Relaxed structures: P3121 AlAsO4(10-12) on R-3c Al2O3(01-12)

1 cell of AlAsO4(10-12) on 3 of Al2O3(01-12), with [1-210] along [01-1-1]; the film is strained by +3.1% and +0.9% in the plane and −0.6% along its normal. The learned potential PET-MAD placed the film on the substrate, for up to three pairs of terminations. DFT then relaxed up to 6 Å on each side of the interface, with the rest of the substrate held and the rest of the film rigid, and the same atoms of each slab alone.

The interface (78 Al, 18 As and 162 O atoms), relaxed in r2SCAN+rVV10:
258
Lattice="0 5.1145 0 -14.2472 0 0 0 0 51.2" pbc="T T F"
O -11.106 1.017 6.654
O -6.357 1.017 6.654
O -1.608 1.017 6.654
O -10.264 3.575 6.656
O -5.515 3.575 6.656
O -0.766 3.575 6.656
Al -9.633 0.123 7.063
Al -4.884 0.123 7.063
Al -0.135 0.123 7.063
Al -11.737 2.68 7.063
Al -6.988 2.68 7.063
Al -2.239 2.68 7.063
O -13.317 1.597 7.569
O -8.568 1.597 7.569
O -3.819 1.597 7.569
O -12.803 4.154 7.569
O -8.053 4.154 7.569
O -3.304 4.154 7.569
Al -11.89 0.474 8.344
Al -7.141 0.474 8.344
Al -2.392 0.474 8.344
Al -14.229 3.032 8.345
Al -9.48 3.032 8.345
Al -4.731 3.032 8.345
O -11.137 2.291 8.793
O -6.388 2.291 8.793
O -1.639 2.291 8.793
O -10.233 4.849 8.794
O -5.484 4.849 8.794
O -0.735 4.849 8.794
O -12.609 0.562 10.07
O -7.86 0.562 10.07
O -3.111 0.562 10.07
O -13.511 3.118 10.071
O -8.762 3.118 10.071
O -4.013 3.118 10.071
Al -11.872 2.348 10.456
Al -7.122 2.348 10.456
Al -2.373 2.348 10.456
Al -9.499 4.905 10.457
Al -4.75 4.905 10.457
Al -0.001 4.905 10.457
O -10.418 1.233 11.164
O -5.669 1.233 11.164
O -0.92 1.233 11.164
O -10.953 3.791 11.164
O -6.203 3.791 11.164
O -1.454 3.791 11.164
Al -11.873 0.119 11.872
Al -7.124 0.119 11.872
Al -2.374 0.119 11.872
Al -9.498 2.676 11.872
Al -4.749 2.676 11.872
Al 0 2.676 11.872
O -12.6 1.909 12.227
O -7.851 1.909 12.227
O -3.102 1.909 12.227
O -13.52 4.466 12.227
O -8.771 4.466 12.227
O -4.022 4.466 12.227
O -11.145 0.206 13.572
O -6.396 0.206 13.572
O -1.647 0.206 13.572
O -10.225 2.763 13.572
O -5.476 2.763 13.572
O -0.727 2.763 13.572
Al -11.873 1.996 13.928
Al -7.124 1.996 13.928
Al -2.374 1.996 13.928
Al -9.498 4.553 13.928
Al -4.749 4.553 13.928
Al 0 4.553 13.928
O -13.327 0.881 14.636
O -8.578 0.881 14.636
O -3.829 0.881 14.636
O -12.793 3.438 14.636
O -8.044 3.438 14.636
O -3.295 3.438 14.636
Al -9.498 2.323 15.344
Al -4.749 2.323 15.344
Al 0 2.323 15.344
Al -11.873 4.881 15.344
Al -7.124 4.881 15.344
Al -2.374 4.881 15.344
O -11.145 1.556 15.699
O -6.396 1.556 15.699
O -1.647 1.556 15.699
O -10.225 4.114 15.699
O -5.476 4.114 15.699
O -0.727 4.114 15.699
O -13.52 2.411 17.044
O -8.771 2.411 17.044
O -4.022 2.411 17.044
O -12.6 4.968 17.044
O -7.851 4.968 17.044
O -3.102 4.968 17.044
Al -11.873 1.643 17.4
Al -7.124 1.643 17.4
Al -2.374 1.643 17.4
Al -9.498 4.201 17.4
Al -4.749 4.201 17.4
Al 0 4.201 17.4
O -10.414 0.529 18.078
O -5.67 0.521 18.12
O -0.922 0.534 18.101
O -10.944 3.088 18.09
O -6.199 3.074 18.133
O -1.462 3.094 18.113
Al -14.243 1.976 18.811
Al -9.506 1.967 18.79
Al -11.87 4.532 18.797
Al -7.098 4.517 18.835
Al -2.381 4.532 18.847
Al -4.752 1.971 18.856
O -12.589 1.221 19.18
O -7.863 1.183 19.155
O -3.119 1.202 19.193
O -13.521 3.779 19.186
O -8.731 3.752 19.196
O -4.032 3.753 19.231
O -11.105 4.591 20.43
O -10.167 2.02 20.466
O -0.734 2.046 20.47
O -1.656 4.684 20.542
O -5.488 1.963 20.566
O -6.372 4.639 20.595
Al -7.173 1.253 20.806
Al -11.823 1.32 20.887
Al -2.376 1.293 20.889
Al -9.458 3.818 20.899
Al -0.017 3.934 20.892
Al -4.732 3.861 20.99
O -13.312 0.226 21.636
O -12.747 2.764 21.636
O -8.454 0.121 21.706
O -3.777 0.173 21.737
O -8.005 2.626 21.683
O -3.267 2.735 21.653
Al -0.015 1.743 22.163
Al -11.733 4.237 22.156
Al -9.575 1.641 22.328
Al -4.682 1.695 22.341
O -11.119 0.782 22.527
O -10.228 3.366 22.543
O -0.668 3.408 22.516
Al -7.107 4.045 22.454
Al -2.279 4.208 22.498
O -5.537 3.256 22.633
O -1.551 0.956 22.816
O -6.183 0.523 23.249
O -8.987 1.211 24.028
O -4.035 1.496 24.097
O -2.596 3.682 24.21
O -8.136 3.655 24.316
Al -2.075 1.915 24.361
As -5.395 0.766 24.79
O -10.913 4.418 24.908
As -9.292 4.812 24.85
O -0.64 2.688 25.203
O -13.766 4.948 25.447
Al -8.14 2.002 25.468
O -2.045 0.652 25.571
O -6.39 1.867 25.567
As -1.193 4.273 25.565
O -5.005 4.639 25.825
Al -12.316 4.179 25.918
O -8.731 0.38 26.255
O -12.056 2.465 26.272
O -8.812 2.769 26.887
O -1.487 4.147 27.27
Al -5.212 4.145 27.517
O -11.901 5.1 27.568
As -12.546 1.658 27.651
O -4.642 2.506 27.732
O -14.168 1.647 27.817
O -6.891 4.365 27.867
Al -1.201 0.485 28.221
As -8.105 3.338 28.3
O -4.648 0.009 28.863
O -2.35 1.666 28.921
O -11.757 2.463 28.9
As -4.03 1.566 28.99
Al -11.147 4.133 28.966
O -9.388 4.151 28.964
O -7.436 2.271 29.428
O -0.256 4.771 29.471
O -4.485 2.136 30.501
O -11.621 4.771 30.523
O -9.673 1.632 30.944
As -0.775 4.144 30.941
O -2.454 4.175 30.946
Al -7.913 1.566 30.951
O -0.264 2.554 31.085
O -7.28 5.048 31.109
As -10.839 0.642 31.643
Al -3.716 3.201 31.66
O -7.284 2.566 32.249
O -0.147 5.055 32.214
O -4.985 4.223 32.307
Al -13.782 1.576 32.353
O -12.024 1.593 32.35
As -6.666 4.124 32.377
O -10.072 4.829 32.815
O -2.891 2.213 32.858
O -0.01 2.214 33.909
O -7.121 4.694 33.887
O -5.089 1.618 34.332
As -3.411 1.587 34.328
Al -10.549 4.123 34.338
O -12.309 4.19 34.33
O -9.916 2.491 34.495
O -2.9 5.112 34.472
Al -6.352 0.644 35.046
As -13.475 3.2 35.029
O -9.92 0.009 35.636
O -2.783 2.497 35.6
O -7.621 1.666 35.694
Al -2.171 4.133 35.739
O -0.412 4.151 35.737
As -9.302 1.566 35.763
O -12.708 2.271 36.201
O -5.527 4.771 36.244
O -9.757 2.136 37.274
O -2.646 4.771 37.295
Al -13.185 1.566 37.724
O -0.698 1.632 37.717
As -6.046 4.144 37.714
O -7.725 4.175 37.718
O -5.536 2.554 37.858
O -12.551 5.048 37.882
As -1.899 0.667 38.409
Al -8.929 3.154 38.434
O -3.082 1.669 39.031
O -10.232 4.179 39.032
O -5.443 5.067 38.986
Al -4.824 1.589 39.142
As -11.882 4.177 39.149
O -12.478 2.511 39.208
O -1.141 4.832 39.551
O -8.171 2.193 39.661
O -12.368 4.935 40.55
O -5.278 2.313 40.678
Al -12.085 1.516 40.967
O -10.42 1.893 41.077
Al -1.631 4.254 41.149
As -8.743 1.67 41.158
O -1.216 2.57 41.186
O -3.419 4.383 41.213
O -8.348 0.053 41.297
As -4.602 3.34 41.856
O -13.095 1.976 42.237
O -0.836 0.134 42.306
O -8.101 2.583 42.391
O -5.829 4.313 42.478
As -0.536 1.782 42.558
Al -7.616 4.262 42.662
O -1.039 2.393 43.964
O -8.008 5.003 44.151

The strained slab of P3121 AlAsO4(10-12) alone (18 Al, 18 As and 72 O atoms), relaxed in r2SCAN+rVV10:
108
Lattice="0 5.1145 0 -14.2472 0 0 0 0 34.56" pbc="T T F"
O -1.655 2.544 6.575
O -8.65 5.019 6.73
Al -2.187 1.754 8.004
O -3.951 1.839 8.142
As -9.249 4.385 8.095
O -1.69 0.078 8.287
O -8.986 2.731 8.341
O -10.946 4.609 8.356
As -5.195 0.801 8.668
O -6.365 1.846 9.377
O -1.44 2.652 9.384
O -8.625 0.057 9.493
Al -8.132 1.729 9.462
As -1.048 4.268 9.501
Al -11.951 4.144 9.623
O -13.616 4.504 9.554
O -4.476 4.993 9.936
O -11.622 2.477 10.102
O -1.576 4.794 11.015
O -8.623 2.309 11.069
O -11.559 0.043 11.42
Al -4.956 4.251 11.431
As -12.121 1.719 11.496
O -6.706 4.312 11.526
O -13.773 1.74 11.581
O -4.349 2.622 11.669
Al -0.825 0.714 12.178
As -7.872 3.311 12.162
O -4.341 0.108 12.768
O -2.043 1.765 12.825
O -11.45 2.554 12.79
As -3.723 1.666 12.895
Al -10.84 4.233 12.871
O -9.081 4.25 12.869
O -7.13 2.371 13.333
O -14.196 4.87 13.376
O -4.179 2.236 14.406
O -11.314 4.87 14.427
O -9.366 1.732 14.848
As -0.468 4.243 14.846
Al -7.606 1.665 14.856
O -2.147 4.275 14.85
O -6.973 0.033 15.014
O -14.205 2.654 14.99
As -10.532 0.742 15.548
Al -3.409 3.301 15.565
O -14.087 0.039 16.119
O -6.977 2.666 16.154
O -4.679 4.322 16.212
Al -13.476 1.676 16.258
O -11.717 1.693 16.255
As -6.359 4.223 16.282
O -9.765 4.928 16.72
O -2.584 2.313 16.762
O -13.95 2.313 17.814
O -6.814 4.793 17.792
O -4.782 1.718 18.237
As -3.104 1.686 18.232
Al -10.242 4.223 18.242
O -12.002 4.289 18.235
O -2.593 0.097 18.376
O -9.609 2.59 18.4
As -13.168 3.299 18.934
Al -6.045 0.743 18.951
O -9.613 0.108 19.54
O -2.476 2.597 19.505
O -7.314 1.765 19.598
Al -1.864 4.233 19.644
O -0.105 4.25 19.642
As -8.995 1.666 19.668
O -12.401 2.371 20.106
O -5.22 4.87 20.149
O -9.45 2.236 21.178
O -2.339 4.87 21.2
Al -12.878 1.665 21.629
O -0.391 1.732 21.621
As -5.74 4.243 21.619
O -7.418 4.275 21.623
O -12.245 0.033 21.787
O -5.229 2.654 21.763
As -1.593 0.767 22.314
Al -8.622 3.253 22.338
O -5.136 0.052 22.891
O -2.775 1.769 22.936
O -9.925 4.278 22.937
Al -4.517 1.689 23.047
O -12.171 2.61 23.113
As -11.575 4.277 23.054
O -0.834 4.932 23.456
O -7.864 2.292 23.565
O -12.061 5.035 24.455
O -4.971 2.413 24.582
Al -11.778 1.616 24.872
O -10.113 1.992 24.982
As -8.436 1.769 25.063
O -0.909 2.669 25.091
Al -1.324 4.353 25.054
O -3.112 4.482 25.118
O -8.041 0.152 25.202
As -4.295 3.44 25.761
O -12.789 2.075 26.142
O -0.529 0.234 26.211
O -7.794 2.682 26.296
O -5.522 4.412 26.383
As -0.229 1.881 26.463
Al -7.309 4.361 26.567
O -0.732 2.493 27.869
O -7.701 5.102 28.056
